Relaxed structures: Fm-3m NdS(100) on F-43m YPtSb(100)

5 cells of NdS(100) on 4 of YPtSb(100), with [031] along [01-1]; the film is strained by +2.4% and +2.4% in the plane and −0.5% along its normal. The learned potential PET-MAD placed the film on the substrate, for up to three pairs of terminations. DFT then relaxed up to 6 Å on each side of the interface, with the rest of the substrate held and the rest of the film rigid, and the same atoms of each slab alone.

The interface (25 Nd, 28 Pt, 25 S, 28 Sb and 28 Y atoms), relaxed in r2SCAN+rVV10:
134
Lattice="0 9.285 0 -9.285 0 0 0 0 50.4" pbc="T T F"
Pt -9.282 2.327 7.116
Pt -4.64 6.97 7.116
Sb -6.891 2.325 8.203
Sb -2.387 2.326 8.198
Sb -7.029 6.968 8.198
Sb -2.248 6.967 8.203
Y -4.638 0.121 8.258
Y -4.639 4.53 8.257
Y -9.28 4.763 8.258
Y -9.281 9.173 8.257
Pt -6.965 0.004 9.88
Pt -2.321 0.003 9.881
Pt -6.964 4.645 9.881
Pt -2.323 4.646 9.88
Sb -9.282 0.001 11.521
Sb -4.639 0.003 11.521
Y -6.961 2.325 11.524
Y -2.32 2.324 11.523
Sb -9.282 4.645 11.521
Sb -4.639 4.644 11.521
Y -6.963 6.967 11.523
Y -2.318 6.967 11.524
Pt -4.643 2.321 13.148
Pt 0 2.321 13.148
Pt -4.643 6.964 13.148
Pt 0 6.964 13.148
Y -4.643 0 14.789
Y 0 0 14.789
Sb -6.964 2.321 14.789
Sb -2.321 2.321 14.789
Y -4.643 4.643 14.789
Y 0 4.643 14.789
Sb -6.964 6.964 14.789
Sb -2.321 6.964 14.789
Pt -6.964 0 16.43
Pt -2.321 0 16.43
Pt -6.964 4.643 16.43
Pt -2.321 4.643 16.43
Sb -4.643 0 18.072
Sb 0 0 18.072
Y -6.964 2.321 18.072
Y -2.321 2.321 18.072
Sb -4.643 4.643 18.072
Sb 0 4.643 18.072
Y -6.964 6.964 18.072
Y -2.321 6.964 18.072
Pt -4.643 2.321 19.713
Pt 0 2.321 19.713
Pt -4.643 6.964 19.713
Pt 0 6.964 19.713
Y -4.643 0 21.354
Y 0 0 21.354
Sb -6.964 2.321 21.354
Sb -2.321 2.321 21.354
Y -4.643 4.643 21.354
Y 0 4.643 21.354
Sb -6.964 6.964 21.354
Sb -2.321 6.964 21.354
Pt -6.964 0 22.996
Pt -2.321 0 22.996
Pt -6.964 4.643 22.996
Pt -2.321 4.643 22.996
Sb -4.641 0.009 24.625
Y -6.944 2.328 24.635
Y -2.312 2.337 24.643
Y -2.333 6.948 24.643
Y -6.986 6.958 24.635
Sb -0.003 9.277 24.625
Sb -9.282 4.63 24.662
Sb -4.647 4.656 24.662
Pt -9.243 2.322 26.255
Pt -4.661 2.393 26.272
Pt -9.269 6.894 26.271
Pt -4.686 6.965 26.255
Y -4.551 0.036 27.848
Y -0.095 9.251 27.847
Sb -2.251 2.174 27.911
Sb -6.896 2.255 27.935
Sb -7.036 7.032 27.935
Sb -2.393 7.112 27.911
Y -8.97 4.549 28.065
Y -4.962 4.739 28.065
Pt -2.325 4.643 28.61
Pt -6.966 0.001 29.391
S -8.814 3.817 31.173
S -5.132 5.478 31.175
Nd -6.111 2.673 31.271
Nd -7.836 6.622 31.271
S -3.295 1.828 31.423
Nd -2.331 4.649 31.376
S -1.368 7.468 31.424
Nd -0.49 0.993 31.465
Nd -4.175 8.303 31.468
S -6.976 0.006 31.669
S -6.065 2.801 34.195
Nd -8.858 3.732 34.169
Nd -5.091 5.566 34.17
S -7.885 6.496 34.195
Nd -6.975 0.005 34.341
S -0.477 0.94 34.261
Nd -3.284 1.845 34.253
S -2.332 4.648 34.261
Nd -1.381 7.452 34.254
S -4.188 8.357 34.262
S -6.975 0.006 37.108
Nd -0.476 0.934 37.108
S -3.261 1.863 37.108
Nd -6.047 2.792 37.108
S -8.832 3.72 37.108
Nd -2.333 4.649 37.108
S -5.118 5.577 37.108
Nd -7.904 6.505 37.108
S -1.404 7.434 37.108
Nd -4.19 8.363 37.108
Nd -6.972 0.01 40.05
S -0.476 0.939 40.026
Nd -3.258 1.867 40.05
S -6.047 2.796 40.026
Nd -8.829 3.724 40.05
S -2.333 4.653 40.026
Nd -5.115 5.581 40.05
S -7.904 6.51 40.026
Nd -1.401 7.438 40.05
S -4.19 8.367 40.026
Nd -0.475 0.937 42.834
Nd -6.046 2.794 42.834
Nd -2.332 4.651 42.834
Nd -7.903 6.508 42.834
Nd -4.189 8.365 42.834
S -6.974 0.009 43.082
S -3.26 1.867 43.082
S -8.831 3.724 43.082
S -5.117 5.58 43.082
S -1.403 7.438 43.082

The strained slab of Fm-3m NdS(100) alone (25 Nd and 25 S atoms), relaxed in r2SCAN+rVV10:
50
Lattice="0 9.285 0 -9.285 0 0 0 0 25.6" pbc="T T F"
S -6.977 0.012 6.962
S -3.263 1.869 6.962
S -8.834 3.726 6.962
S -5.12 5.583 6.962
S -1.406 7.44 6.962
Nd -0.478 0.941 7.26
Nd -6.049 2.798 7.26
Nd -2.335 4.655 7.26
Nd -7.906 6.512 7.26
Nd -4.192 8.369 7.26
Nd -6.977 0.012 9.903
Nd -3.263 1.869 9.903
Nd -8.834 3.726 9.903
Nd -5.12 5.583 9.903
Nd -1.406 7.44 9.903
S -0.477 0.94 9.993
S -6.048 2.797 9.992
S -2.334 4.654 9.993
S -7.905 6.511 9.993
S -4.191 8.368 9.992
S -6.976 0.01 12.801
Nd -0.477 0.939 12.801
S -3.262 1.867 12.801
Nd -6.048 2.796 12.801
S -8.833 3.724 12.801
Nd -2.334 4.653 12.801
S -5.119 5.581 12.801
Nd -7.905 6.51 12.801
S -1.405 7.438 12.801
Nd -4.191 8.367 12.801
Nd -6.973 0.014 15.743
S -0.477 0.944 15.72
Nd -3.259 1.871 15.743
S -6.048 2.8 15.72
Nd -8.83 3.728 15.743
S -2.334 4.658 15.72
Nd -5.116 5.585 15.743
S -7.905 6.515 15.72
Nd -1.402 7.442 15.743
S -4.191 8.372 15.72
Nd -0.476 0.941 18.527
Nd -6.047 2.798 18.527
Nd -2.333 4.655 18.527
Nd -7.904 6.512 18.527
Nd -4.19 8.369 18.527
S -6.975 0.014 18.775
S -3.261 1.871 18.775
S -8.832 3.728 18.775
S -5.118 5.585 18.775
S -1.404 7.442 18.775
